Relaxed structures: R-3 CaSnO3(0001) on Fm-3m CaS(100)

3 cells of CaSnO3(0001) on 5 of CaS(100), with [1-210] along [001]; the film is strained by +3.3% and −0.6% in the plane and −1.1% along its normal. The learned potential PET-MAD placed the film on the substrate, for up to three pairs of terminations. DFT then relaxed up to 6 Å on each side of the interface, with the rest of the substrate held and the rest of the film rigid, and the same atoms of each slab alone.

The interface (59 Ca, 72 O, 35 S and 24 Sn atoms), relaxed in r2SCAN+rVV10:
190
Lattice="4.0193 4.0193 0 -12.0579 8.0386 0 0 0 51.2" pbc="T T F"
S -2.006 2.008 6.616
S -6.026 6.027 6.616
S -2.006 6.027 6.616
S -10.045 10.046 6.616
S -6.026 10.046 6.616
Ca -4.016 4.017 6.697
Ca 0.003 4.017 6.697
Ca -12.054 8.036 6.697
Ca -8.035 8.036 6.697
Ca -4.016 8.036 6.697
S 0 -0.001 9.491
Ca -2.007 2.009 9.456
S -4.019 4.019 9.491
S 0 4.019 9.491
Ca -6.027 6.028 9.456
Ca -2.007 6.028 9.456
S -8.038 8.038 9.491
S -4.019 8.038 9.491
Ca -10.046 10.047 9.456
Ca -6.027 10.048 9.456
Ca 0 0 12.313
S -2.01 2.01 12.313
S 2.01 2.01 12.313
Ca -4.019 4.019 12.313
Ca 0 4.019 12.313
S -6.029 6.029 12.313
S -2.01 6.029 12.313
Ca -8.039 8.039 12.313
Ca -4.019 8.039 12.313
S -6.029 10.048 12.313
S 0 0 15.155
Ca -2.01 2.01 15.155
Ca 2.01 2.01 15.155
S -4.019 4.019 15.155
S 0 4.019 15.155
Ca -6.029 6.029 15.155
Ca -2.01 6.029 15.155
S -8.039 8.039 15.155
S -4.019 8.039 15.155
Ca -6.029 10.048 15.155
Ca 0 0 17.997
S -2.01 2.01 17.997
S 2.01 2.01 17.997
Ca -4.019 4.019 17.997
Ca 0 4.019 17.997
S -6.029 6.029 17.997
S -2.01 6.029 17.997
Ca -8.039 8.039 17.997
Ca -4.019 8.039 17.997
S -6.029 10.048 17.997
Ca -2.114 1.985 20.784
S -0.049 3.944 20.772
S 3.93 3.964 20.772
Ca -10.085 9.938 20.772
S -3.991 4.074 20.887
Ca -5.953 6.09 20.86
Ca -1.986 6.086 20.882
S -7.993 8.048 20.87
S -3.948 8.112 20.912
Ca -5.99 10.062 20.869
Ca -0.119 3.723 23.457
Ca 3.698 3.871 23.471
S -2.198 1.864 23.594
S -10.215 9.835 23.561
S -1.818 6.066 23.708
S -5.817 6.232 23.722
S -6.044 10.206 23.683
Ca -7.878 8.076 23.79
Ca -3.923 4.222 23.892
Ca -3.81 8.272 23.876
Ca -10.471 8.237 25.942
Ca 0.145 5.612 25.965
O -3.781 8.314 26.347
O -4.645 4.551 26.449
O -7.576 7.396 26.38
Ca -5.417 6.689 26.521
O -0.499 0.558 26.65
O -2.407 2.993 26.716
O 0.61 3.557 26.651
O -9.139 9.773 26.684
O -1.866 5.784 26.82
O -6.2 10.269 26.786
Sn -2.156 7.628 27.503
Sn -0.738 2.351 27.633
Sn -8.465 5.917 27.684
Sn -7.547 9.04 27.661
Sn 2.335 3.288 27.852
Sn -3.053 4.52 27.92
O -6.656 5.374 28.524
O -5.749 8.569 28.672
O -3.408 6.444 28.792
O 0.885 2.151 28.92
O -4.594 3.479 28.933
O 2.181 5.041 28.924
O -8.546 7.641 28.905
O -1.435 3.856 29.027
O -8.109 10.528 29.023
Ca 0.089 5.395 29.795
Ca -10.661 8.109 29.785
Ca -5.363 6.723 29.891
Ca -0.857 2.322 30.745
Ca -2.197 7.628 30.702
Ca -7.597 9.032 30.765
O -0.294 0.279 31.64
O -2.948 2.681 31.636
O 0.576 3.88 31.634
O -4.783 5.22 31.634
O -1.633 5.638 31.64
O -6.993 6.978 31.64
O -4.288 8.04 31.636
O -9.647 9.38 31.636
O -6.123 10.579 31.634
Sn 2.257 3.17 32.588
Sn -3.102 4.509 32.588
Sn -8.461 5.849 32.588
Sn 0.001 5.418 32.988
Sn -5.358 6.758 32.988
Sn -10.717 8.098 32.988
O 1.187 1.886 33.941
O -4.172 3.226 33.941
O -1.467 4.287 33.933
O 1.682 4.708 33.943
O -6.827 5.627 33.933
O -3.677 6.048 33.943
O -9.036 7.387 33.943
O -5.511 8.585 33.941
O -8.166 10.986 33.933
Ca -0.88 2.262 34.852
Ca -2.22 7.621 34.852
Ca -7.579 8.961 34.852
Ca 2.246 3.199 35.754
Ca -3.113 4.539 35.754
Ca -8.472 5.879 35.754
O -0.317 0.754 36.665
O -2.527 2.512 36.671
O 0.178 3.574 36.667
O -5.181 4.914 36.667
O -1.657 6.113 36.665
O -7.016 7.453 36.665
O -3.866 7.871 36.671
O -9.226 9.21 36.671
O -6.521 10.273 36.667
Sn 0.024 5.402 37.619
Sn -5.335 6.742 37.619
Sn -10.694 8.082 37.619
Sn -0.892 2.292 38.019
Sn -2.232 7.651 38.019
Sn -7.591 8.991 38.019
O 0.789 1.582 38.975
O -1.046 4.119 38.972
O 1.659 5.18 38.964
O -6.405 5.459 38.972
O -3.7 6.52 38.964
O -0.551 6.941 38.975
O -9.059 7.86 38.964
O -5.91 8.28 38.975
O -7.745 10.818 38.972
Ca 2.246 3.155 39.883
Ca -3.113 4.495 39.883
Ca -8.472 5.835 39.883
Ca -0.01 5.427 40.777
Ca -5.369 6.767 40.777
Ca -10.728 8.107 40.777
O -2.571 2.947 41.697
O 0.536 3.402 41.717
O 3.294 4.48 41.717
O -4.823 4.742 41.717
O -2.065 5.82 41.717
O -7.424 7.159 41.717
O -3.911 8.306 41.697
O -9.27 9.646 41.697
O -6.162 10.101 41.717
Sn -0.913 2.261 42.769
Sn -2.253 7.62 42.769
Sn -7.612 8.96 42.769
Sn 2.19 3.168 42.988
Sn -3.169 4.508 42.988
Sn -8.528 5.847 42.988
O 0.781 2.039 43.987
O -4.578 3.379 43.987
O -1.517 3.846 43.992
O 1.994 4.943 43.993
O -6.876 5.186 43.992
O -3.365 6.283 43.993
O -8.724 7.623 43.993
O -5.918 8.738 43.987
O -8.216 10.545 43.992
Ca -0.062 5.365 44.6
Ca -5.421 6.704 44.6
Ca -10.78 8.044 44.6

The strained slab of R-3 CaSnO3(0001) alone (24 Ca, 72 O and 24 Sn atoms), relaxed in r2SCAN+rVV10:
120
Lattice="4.0193 4.0193 0 -12.0579 8.0386 0 0 0 32" pbc="T T F"
Ca 0.094 5.466 6.754
Ca -5.265 6.806 6.754
Ca -10.625 8.146 6.754
O -0.636 0.53 7.303
O -2.46 2.972 7.298
O 0.591 3.42 7.31
O -4.768 4.761 7.31
O -1.976 5.889 7.303
O -7.335 7.229 7.303
O -3.8 8.331 7.298
O -9.159 9.671 7.298
O -6.108 10.12 7.31
Sn -0.822 2.301 8.314
Sn -2.162 7.66 8.314
Sn -7.521 9 8.314
Sn 2.284 3.207 8.527
Sn -3.075 4.546 8.527
Sn -8.434 5.886 8.527
O 0.838 2.057 9.578
O -4.521 3.397 9.578
O -1.418 3.863 9.6
O 2.086 5.006 9.577
O -6.777 5.203 9.6
O -3.273 6.346 9.577
O -8.632 7.686 9.578
O -5.861 8.757 9.578
O -8.117 10.562 9.6
Ca 0.039 5.398 10.537
Ca -5.32 6.738 10.537
Ca -10.679 8.078 10.537
Ca -0.871 2.316 11.427
Ca -2.211 7.675 11.427
Ca -7.57 9.014 11.427
O -0.294 0.281 12.338
O -2.948 2.683 12.334
O 0.576 3.883 12.332
O -4.783 5.223 12.332
O -1.634 5.64 12.338
O -6.993 6.98 12.338
O -4.288 8.043 12.334
O -9.647 9.382 12.334
O -6.123 10.582 12.332
Sn 2.257 3.172 13.286
Sn -3.102 4.512 13.286
Sn -8.461 5.851 13.286
Sn 0.001 5.421 13.686
Sn -5.358 6.761 13.686
Sn -10.717 8.1 13.686
O 1.187 1.889 14.638
O -4.172 3.228 14.638
O -1.468 4.289 14.631
O 1.682 4.71 14.641
O -6.827 5.629 14.631
O -3.677 6.05 14.641
O -9.036 7.39 14.641
O -5.512 8.588 14.638
O -8.166 10.988 14.631
Ca -0.88 2.264 15.55
Ca -2.22 7.624 15.55
Ca -7.579 8.963 15.55
Ca 2.246 3.202 16.452
Ca -3.113 4.542 16.452
Ca -8.472 5.881 16.452
O -0.317 0.757 17.363
O -2.527 2.514 17.369
O 0.178 3.577 17.365
O -5.181 4.917 17.365
O -1.657 6.116 17.363
O -7.016 7.455 17.363
O -3.867 7.873 17.369
O -9.226 9.213 17.369
O -6.521 10.275 17.365
Sn 0.024 5.405 18.317
Sn -5.335 6.745 18.317
Sn -10.694 8.084 18.317
Sn -0.892 2.295 18.717
Sn -2.232 7.654 18.717
Sn -7.591 8.993 18.717
O 0.789 1.584 19.672
O -1.046 4.122 19.669
O 1.659 5.183 19.662
O -6.405 5.461 19.669
O -3.701 6.522 19.662
O -0.551 6.943 19.672
O -9.06 7.862 19.662
O -5.91 8.283 19.672
O -7.745 10.82 19.669
Ca 2.246 3.158 20.581
Ca -3.113 4.497 20.581
Ca -8.472 5.837 20.581
Ca -0.01 5.43 21.475
Ca -5.369 6.769 21.475
Ca -10.728 8.109 21.475
O -2.571 2.949 22.395
O 0.536 3.404 22.415
O 3.294 4.482 22.414
O -4.823 4.744 22.415
O -2.066 5.822 22.414
O -7.425 7.162 22.414
O -3.911 8.309 22.395
O -9.27 9.648 22.395
O -6.163 10.103 22.415
Sn -0.914 2.263 23.466
Sn -2.253 7.622 23.466
Sn -7.612 8.962 23.466
Sn 2.19 3.17 23.686
Sn -3.169 4.51 23.686
Sn -8.528 5.85 23.686
O 0.781 2.041 24.684
O -4.578 3.381 24.684
O -1.517 3.849 24.69
O 1.994 4.946 24.691
O -6.876 5.189 24.69
O -3.365 6.285 24.691
O -8.724 7.625 24.691
O -5.918 8.74 24.684
O -8.216 10.548 24.69
Ca -0.062 5.367 25.297
Ca -5.421 6.707 25.297
Ca -10.78 8.046 25.297
